Relaxed structures: amorphous Si49Al29Mg22 oxide

A learned potential made each cell by melting and quenching, and DFT then relaxed it at 0 K.

A cell of the glass, with its volume free (Al12Mg8O64Si19), relaxed in r2SCAN+rVV10:
103
Lattice="10.8349 0 0 0 10.8349 0 0 0 10.8349" pbc="T T T"
Si 6.019 10.07 0.086
Mg 2.127 3.445 0.175
O 8.404 2.103 0.266
O 3.284 9.743 0.64
O 5.708 0.639 0.68
Si 10.083 5.461 0.669
O 9.511 8.586 0.694
O 5.606 3.693 0.799
O 1.898 1.397 0.86
O 3.592 7.138 0.882
O 10.246 3.898 1.001
O 5.696 8.792 1.081
Mg 7.109 4.858 1.312
Al 2.145 6.191 1.261
Al 10.397 10.13 1.284
O 0.267 6.53 1.403
Si 4.129 8.532 1.413
Si 9.218 2.756 1.565
O 8.722 6.004 1.553
Mg 6.265 2.056 1.726
Al 2.519 0.088 1.865
O 2.277 4.54 2.022
Al 9.643 7.423 2.049
O 1.089 9.821 2.147
O 10.193 1.776 2.367
O 7.912 3.307 2.409
O 9.233 10.339 2.566
O 3.782 8.96 2.918
O 3.511 0.934 3.026
O 2.117 6.771 3.093
Si 9.688 0.688 3.548
Si 2.071 5.185 3.529
O 6.065 1.701 3.597
Mg 1.269 8.485 3.644
O 9.854 7.96 3.658
O 0.503 5.022 3.998
Si 4.646 1.101 4.165
O 8.582 1.434 4.371
Al 7.466 2.802 4.438
O 0.142 0.265 4.517
Si 4.006 9.045 4.531
O 3.192 4.731 4.565
O 6.269 4.196 4.734
O 8.925 4.154 4.94
O 4.767 10.457 4.873
O 0.441 2.718 4.958
O 4.9 7.832 5.028
Si 10.541 4.132 5.079
Si 9.123 7.974 5.142
O 2.47 9.083 5.054
Al 4.572 3.942 5.204
O 4.36 2.19 5.348
O 7.662 7.235 5.273
Si 0.497 1.327 5.732
O 8.989 9.396 5.823
Mg 7.511 5.279 5.885
O 10.226 7.06 5.915
Al 6.171 7.777 6.179
O 7.387 2.388 6.379
O 1.837 1.09 6.565
O 0.11 4.628 6.597
O 10.031 1.211 6.749
Mg 2.125 10.002 6.697
O 4.652 4.051 7.018
Mg 5.58 2.235 7.116
Si 10.335 6.007 7.123
O 6.005 6.243 7.086
O 6.117 9.175 7.204
Si 8.542 1.686 7.293
Al 9.482 10.075 7.349
O 0.384 9.615 7.42
O 8.78 5.764 7.611
O 4.658 0.731 7.769
O 8.149 0.26 7.911
Si 4.803 5.446 7.876
O 3.489 9.272 7.869
Si 4.966 9.997 7.937
O 3.423 6.232 8.037
O 0.583 6.732 8.11
Mg 2.763 1.784 8.314
O 8.837 2.759 8.501
Al 0.367 8.443 8.675
O 9.469 8.811 8.9
Al 2.102 6.443 9.114
O 6.333 2.6 9.302
Al 8.365 5.867 9.313
O 2.176 0.151 9.36
O 5.341 5.017 9.358
O 1.09 2.43 9.508
O 1.823 8.187 9.646
O 5.027 9.723 9.61
Al 3.071 9.513 9.666
O 3.711 2.94 9.773
Si 7.883 2.907 9.774
O 9.973 5.879 9.986
O 7.625 7.284 9.973
Si 5.15 3.548 10.078
O 7.831 4.471 10.249
Si 8.473 8.621 10.194
Si 1.13 1.032 10.283
O 7.552 9.902 10.424
O 1.932 5.409 10.476
O 10.676 0.106 10.613

A cell of the glass, with its volume free (Al10Mg9O62Si19), relaxed in r2SCAN+rVV10:
100
Lattice="11.0113 0 0 0 11.0113 0 0 0 11.0113" pbc="T T T"
O 5.121 4.436 0.048
O 7.193 6.21 0.157
Mg 9.409 0.818 0.4
Mg 1.769 1.357 0.438
O 3.281 2.724 0.436
Al 2.961 9.786 0.525
Al 2.052 6.916 0.62
Si 7.974 7.492 0.801
O 6.839 8.707 0.937
O 7.641 0.453 1.029
O 2.779 5.354 0.972
O 1.344 9.601 1.148
Al 5.818 5.612 1.181
O 4.838 7.039 1.246
O 4.596 9.726 1.182
O 10.985 1.416 1.29
O 5.618 1.825 1.57
Si 5.381 8.438 1.777
Al 3.933 2.017 1.981
O 2.807 0.667 2.093
O 1.3 3.509 2.075
Si 6.836 1.027 2.344
O 8.383 7.151 2.325
O 1.658 7.277 2.347
Si 0.223 2.46 2.533
Si 0.965 8.774 2.483
O 6.173 4.851 2.624
O 10.384 8.723 2.628
Mg 1.785 5.157 2.913
O 9.889 3.249 3.014
O 7.692 2.075 3.216
O 6.303 10.882 3.282
O 5.444 8.367 3.354
O 3.821 2.815 3.453
Si 9.204 7.997 3.483
Al 2.079 0.34 3.688
O 1.583 9.627 3.717
O 0.799 1.602 3.849
Si 8.685 3.014 4.057
O 8.337 9.099 4.204
Al 6.41 5.024 4.281
O 3.211 5.163 4.348
O 9.873 6.896 4.462
O 0.531 4.764 4.701
Al 7.021 10.133 4.705
Si 3.842 3.692 4.771
O 7.92 4.235 4.768
Si 5.357 7.936 4.936
O 6.071 6.512 5.09
O 2.87 0.127 5.245
O 5.367 3.907 5.294
O 3.762 7.839 5.338
O 9.432 2.265 5.359
Mg 0.662 2.908 5.436
Si 10.978 6.134 5.362
O 1.279 7.117 5.535
Mg 2.245 9.153 5.536
Al 2.874 6.353 5.616
O 7.468 0.497 5.658
O 5.986 9.169 5.718
O 2.865 2.932 5.841
Si 8.558 1.31 6.41
Al 2.832 1.307 6.518
O 0.663 9.763 6.715
Mg 6.619 3.873 6.844
O 10.334 5.788 6.807
O 1.042 1.479 6.863
O 3.169 5.528 7.069
O 9.647 0.394 7.16
Si 0.192 0.228 7.402
O 7.825 2.29 7.524
O 7.773 5.249 7.651
O 3.69 0.81 7.913
Si 9.35 5.226 7.942
O 2.518 8.634 8.063
O 5.329 4.292 8.243
Si 1.023 9.169 8.26
O 9.791 3.698 8.352
Si 4.039 5.242 8.361
O 10.953 8.182 8.871
O 0.671 10.685 8.883
Si 8.641 2.696 8.982
O 4.639 6.662 8.963
Al 3.83 8.185 9.176
Si 4.216 0.191 9.28
O 9.512 6.082 9.306
O 4.807 9.647 9.322
Mg 6.742 5.26 9.377
O 3.013 4.571 9.481
O 9.295 1.439 9.67
O 5.481 0.949 9.941
O 7.533 3.45 9.892
Si 10.342 7.235 10.038
O 2.953 0.114 10.379
Mg 6.002 2.609 10.743
O 2.914 8.162 10.706
O 9.182 8.048 10.89
Si 3.464 4.28 11.001
O 0.491 6.677 10.951
Mg 6.207 10.426 10.99

A cell of the glass, with its volume free (Al12Mg8O64Si19), relaxed in r2SCAN+rVV10:
103
Lattice="10.88 0 0 0 10.88 0 0 0 10.88" pbc="T T T"
Si 2.162 4.352 0.044
O 6.815 3.289 0.23
Al 10.01 4.689 0.216
O 9.364 2.75 0.29
Mg 0.357 1.915 0.542
O 5.605 6.74 0.48
Si 10.549 9.701 0.498
O 10.328 6.532 0.762
Al 5.664 2.358 1.019
O 3.203 7.604 1.044
O 2.393 1.704 1.094
Mg 1.332 7.096 1.37
Mg 2.82 9.488 1.43
O 0.865 9.168 1.463
O 9.284 10.072 1.454
O 6.449 0.796 1.629
O 2.477 4.322 1.643
Si 4.599 7.119 1.672
O 9.345 4.651 1.928
Al 9.229 2.901 2.119
O 4.54 2.759 2.241
Si 2.959 2.85 2.189
Al 9.458 6.402 2.444
O 10.755 2.052 2.463
O 5.083 8.413 2.633
O 4.546 5.864 2.706
O 8.531 7.856 2.7
Si 8.826 9.401 2.911
Si 7.07 0.854 3.148
O 8.138 2.04 3.097
O 0.236 6.981 3.225
O 2.638 8.514 3.302
O 7.542 10.229 3.436
O 1.877 0.115 3.705
O 2.236 2.735 3.682
Mg 0.817 8.965 3.685
Al 0.868 1.542 3.782
Si 4.106 8.457 3.965
O 9.958 9.775 4.037
Si 4.851 5.735 4.323
O 9.186 5.843 4.283
O 6.122 1.235 4.416
O 6.401 5.491 4.596
Si 10.777 6.172 4.647
O 0.856 4.904 4.655
O 4.134 9.844 4.812
O 3.888 4.606 4.947
O 4.392 7.201 4.93
Al 2.293 4.037 4.98
Si 2.618 10.425 5.072
O 0.151 1.462 5.428
Al 7.775 6.106 5.409
O 1.488 9.404 5.621
Mg 9.682 10.793 5.701
Si 6.679 1.56 5.902
O 7.356 3.032 6.003
O 10.74 7.031 5.989
O 2.968 0.739 6.121
O 7.482 7.597 6.254
O 7.913 0.61 6.405
O 1.855 3.257 6.523
Si 0.46 2.429 6.754
O 10.069 3.441 6.762
O 5.45 1.34 6.944
O 8.387 5.232 6.85
Si 8.452 3.638 7.05
Mg 0.811 8.359 7.086
Si 4.029 0.677 7.351
Mg 10.084 6.04 7.676
O 9.811 10.476 7.72
Si 7.484 7.938 7.819
O 4.127 10.08 8.014
Mg 3.107 3.551 8.115
O 3.179 5.419 8.113
O 7.175 9.483 8.088
Al 8.115 10.873 8.107
O 0.585 1.684 8.173
O 0.933 6.867 8.337
O 9 7.562 8.43
O 1.516 9.77 8.39
O 3.387 1.611 8.502
O 8.192 3.015 8.485
Al 0.268 0.065 8.725
O 6.416 7.214 8.85
Si 2.391 6.51 8.928
Si 2.995 9.517 9.054
O 3.184 7.931 9.175
O 9.598 5.542 9.606
O 7.658 0.73 9.737
Al 7.96 2.512 10.099
O 3.135 3.343 10.132
Si 9.43 7.174 10.097
O 10.284 8.614 10.222
Al 3.341 1.434 10.315
Si 6.495 7.691 10.411
O 3.007 10.423 10.438
O 0.065 0.182 10.508
O 2.091 5.895 10.467
O 5.04 1.238 10.643
O 6.077 9.234 10.722
Al 6.358 0.026 10.801
O 0.648 3.802 10.805
O 8.029 7.421 10.878

A cell of the glass, with its volume free (Al10Mg9O60Si18), relaxed in r2SCAN+rVV10:
97
Lattice="10.7426 0 0 0 10.7426 0 0 0 10.7426" pbc="T T T"
Mg 5.907 8.498 0.313
O 2.418 0.403 0.426
O 8.514 9.241 0.363
O 8.577 1.087 0.476
O 1.809 7.064 0.49
Si 9.503 7.976 0.662
Al 3.541 9.904 0.726
Al 2.622 5.499 1.025
O 5.736 4.342 1.139
O 1.122 4.668 1.212
Si 0.484 3.226 1.313
O 10.732 8.698 1.457
O 9.631 3.204 1.618
O 8.835 6.838 1.577
Si 1.394 8.015 1.794
Si 8.664 1.913 1.878
O 4.887 10.053 1.861
O 2.66 8.987 2.031
O 7.165 2.402 2.205
Si 6.469 3.819 2.459
O 1.233 2.487 2.569
O 3.383 5.624 2.596
O 7.585 4.893 2.901
Si 8.023 6.432 2.905
O 6.677 7.374 2.872
O 9.201 1.044 3.106
O 1.255 7.102 3.089
Al 4.041 9.84 3.414
O 5.37 3.637 3.659
Al 3.893 4.547 3.819
Mg 2.985 7.102 4.033
Si 1.375 2.93 4.114
O 4.559 8.263 4.072
O 8.881 6.706 4.236
Mg 0.02 6.324 4.29
Si 6.138 7.966 4.295
O 2.963 3.171 4.424
Al 10.015 0.673 4.547
O 0.564 4.32 4.507
O 2.556 9.886 4.486
O 10.541 9.748 4.555
O 6.922 9.305 4.667
O 4.691 0.238 4.8
O 0.699 1.719 4.966
O 3.99 5.76 5.116
Mg 4.79 2.343 5.229
O 6.8 1.71 5.345
Si 1.176 9.397 5.261
O 6.33 6.768 5.442
O 1.424 7.78 5.529
Al 6.352 10.725 5.463
O 8.824 3.606 5.619
Al 10.376 4.235 6.054
Al 3.282 10.578 6.123
O 9.234 1.09 6.151
Si 8.086 2.288 6.196
Mg 8.383 6.664 6.224
Si 5.123 5.911 6.276
O 10.327 6.004 6.362
O 5.573 4.332 6.593
O 1.428 10.321 6.568
O 3.464 1.542 6.701
O 2.104 5.311 6.915
Al 1.128 6.744 6.932
Mg 0.525 1.295 7.021
O 3.968 9.478 7.245
O 6.618 10.498 7.172
O 0.499 3.307 7.302
O 8.115 8.205 7.4
O 7.469 2.772 7.643
O 4.884 6.733 7.634
O 7.583 5.526 7.684
Si 6.696 4.192 7.861
Si 1.653 4.267 8.067
Si 7.602 9.56 8.067
Si 3.281 1.828 8.328
O 1.576 7.579 8.394
Mg 3.524 8.006 8.441
O 2.931 3.393 8.515
Mg 6.737 7.072 8.605
O 1.766 1.122 8.69
Mg 5.06 10.255 8.655
O 8.653 10.56 8.808
O 4.457 1.234 9.17
O 0.931 5.075 9.247
O 6.56 9.033 9.228
O 5.928 4.242 9.275
Al 0.833 6.727 9.737
O 9.988 7.307 10.047
O 4.136 8.986 10.123
O 10.732 10.633 10.225
Si 1.246 0.914 10.253
Si 9.118 10.596 10.357
Si 5.389 5.159 10.522
O 3.787 5.333 10.511
O 6.136 6.609 10.455
O 0.727 2.365 10.712

A cell of the glass, with its volume free (Al12Mg8O64Si19), relaxed in r2SCAN+rVV10:
103
Lattice="10.8527 0 0 0 10.8527 0 0 0 10.8527" pbc="T T T"
Si 7.169 3.183 0.084
Al 10.211 2.271 0.307
O 4.932 9.382 0.278
O 3.828 0.907 0.373
Al 4.071 2.74 0.379
Al 8.876 7.492 0.434
O 2.162 2.759 0.494
Al 3.356 10.055 0.549
O 9.084 0.977 0.615
O 5.865 2.358 0.563
Mg 5.782 0.402 0.742
O 9.275 9.131 0.724
O 4.105 4.439 0.878
O 8.097 3.324 1.434
O 3.727 6.985 1.689
O 10.816 2.506 1.946
O 8.55 6.602 1.92
Si 1.541 2.985 2.004
Al 7.693 5.019 1.994
O 2.671 9.42 2.019
Al 4.5 5.464 2.198
O 1.669 4.538 2.431
O 6.162 5.524 2.527
Si 3.183 8.07 2.727
O 5.798 0.202 2.816
O 6.942 8.727 2.767
O 2.209 1.852 2.957
Mg 9.24 2.739 3.16
Al 8.201 7.67 3.303
Si 5.81 9.506 3.521
O 8.407 4.516 3.607
Al 2.17 5.487 3.823
O 4.471 8.611 3.769
O 3.913 5.345 3.878
O 2.224 7.379 3.875
O 9.634 8.4 3.894
O 8.138 1.261 4.035
Al 1.655 0.786 4.194
Si 6.61 0.872 4.151
O 0.054 10.8 4.39
O 7.356 6.806 4.651
O 5.779 2.095 4.766
O 10.239 2.754 4.904
Si 7.831 5.26 4.896
Mg 5.221 6.304 4.944
Si 10.197 9.43 4.971
O 6.319 10.235 4.963
O 1.374 4.629 5.077
O 2.686 10.597 5.132
O 6.35 4.644 5.379
Mg 9.519 1.072 5.575
O 1.69 1.946 5.618
Si 0.716 3.283 5.629
Mg 2.836 8.689 5.589
O 0.509 8.617 5.885
Si 6.041 3.15 5.97
O 8.945 5.2 6.047
O 9.015 10.004 5.954
O 4.358 7.335 6.494
Al 2.213 0.513 6.744
Mg 7.227 9.782 6.834
O 7.337 2.888 6.878
O 4.74 3.083 6.854
O 1.06 6.383 7.085
O 0.549 3.648 7.23
Si 0.186 7.749 7.229
O 9.454 7.443 7.341
O 0.585 0.263 7.436
O 2.831 9.764 7.429
Si 8.838 5.929 7.482
O 9.292 1.586 7.658
O 2.92 4.54 7.702
O 6.862 0.505 7.821
Si 1.346 4.944 7.769
O 2.839 1.669 8.025
Si 3.638 3.081 7.996
O 7.333 5.989 7.967
Si 7.702 1.819 8.059
Si 4.599 7.49 8.098
O 5.791 8.615 8.372
Si 10.381 0.697 8.529
O 9.759 5.111 8.496
O 0.723 8.503 8.544
Si 2.22 9.079 8.754
O 3.21 7.795 8.952
O 4.972 6.182 9.072
O 9.491 10.394 9.248
O 1.264 5.164 9.431
O 7.684 2.522 9.532
O 4.118 3.288 9.508
Al 6.662 6.038 9.551
O 0.227 1.542 9.746
Mg 2.175 1.289 9.94
Si 10.512 5.216 9.937
Mg 3.418 5.217 10.032
O 2.225 10.071 10.034
Al 6.243 8.929 10.094
O 7.281 7.495 10.386
O 7.199 10.342 10.522
O 10.154 6.624 10.554
O 10.114 3.93 10.731
O 6.993 4.795 10.709
Si 8.823 10.422 10.756

A cell of the glass, with its volume free (Al10Mg9O62Si19), relaxed in r2SCAN+rVV10:
100
Lattice="10.7517 0 0 0 10.7517 0 0 0 10.7517" pbc="T T T"
Al 10.327 0.219 0.032
O 3.692 8.414 0.097
O 6.145 9.35 0.276
Mg 6.001 4.848 0.518
O 8.626 0.683 0.556
O 4.101 0.217 0.724
O 6.485 6.635 0.69
O 1.215 7.598 0.775
Si 7.101 8.058 0.864
Si 4.622 9.429 0.92
O 2.929 2.618 1.008
O 10.086 3.296 1.024
O 10.275 9.657 1.264
O 7.598 3.607 1.641
Si 3.967 1.543 1.698
Si 0.625 8.653 1.849
O 5.387 2.197 1.945
Si 9.145 3.915 2.197
O 9.566 5.445 2.205
Mg 8.407 10.322 2.176
O 1.99 9.496 2.281
O 5.141 4.758 2.405
O 7.465 8.556 2.386
O 4.73 8.882 2.446
O 0.492 0.816 2.703
Al 6.294 3.381 2.927
O 3.195 1.004 3.045
Si 1.844 0.135 3.227
O 0.044 7.964 3.223
O 9.466 3.136 3.546
Al 10.232 6.295 3.499
O 6.473 10.581 3.488
Mg 3.204 8.427 3.64
Si 4.686 5.665 3.685
O 3.265 6.443 3.7
Al 6.086 8.829 3.724
Al 10.242 1.653 3.857
O 5.949 6.824 3.935
O 8.817 0.554 4.019
O 7.145 4.567 4.084
O 8.68 6.82 4.162
O 6.573 2.292 4.368
Si 7.209 0.824 4.495
Si 7.317 6.081 4.52
O 1.913 10.013 4.613
O 0.507 5.551 4.713
O 0.815 1.803 4.956
O 4.532 4.653 4.976
Mg 9.35 8.554 5.01
O 4.607 8.794 5.017
Mg 2.506 5.068 5.158
O 7.364 8.807 5.261
Mg 6.133 3.658 5.823
O 7.102 0.47 6.089
O 7.215 5.967 6.163
Al 1.583 10.089 6.31
Al 0.156 5.963 6.377
O 9.619 7.206 6.431
Si 1.112 2.184 6.474
O 2.278 3.338 6.548
Si 4.334 8.658 6.617
O 10.629 9.618 6.591
Si 7.044 9.682 6.605
O 1.825 6.089 6.837
O 2.954 9.36 7.086
O 1.732 0.847 7.181
O 10.475 2.486 7.168
O 9.596 4.975 7.153
Si 8.471 6.243 7.151
O 4.19 7.131 7.163
O 7.473 3.225 7.348
O 5.645 9.336 7.335
O 5.083 2.725 7.458
O 8.201 9.411 7.723
Al 9.161 3.355 7.754
Al 3.479 3.296 7.888
Si 3.022 6.31 7.959
Si 9.863 9.392 8.051
O 3.643 4.916 8.403
Si 6.377 2.643 8.484
O 7.975 6.539 8.604
O 10.295 8.032 8.764
Mg 2.259 0.347 9.003
O 6.917 1.249 9.103
O 9.813 10.598 9.126
O 2.938 2.221 9.185
O 2.327 7.026 9.201
O 9.244 3.296 9.485
Al 9.2 7.097 9.742
O 6.3 3.577 9.819
O 1.586 9.563 9.801
Mg 7.702 10.322 9.759
O 1.15 3.903 10.084
O 9.983 5.686 10.324
Si 2.172 8.179 10.298
Si 10.316 4.146 10.397
O 0.977 1.271 10.499
Si 1.961 2.556 10.469
O 8.367 8.364 10.639
Mg 7.782 2.371 10.712
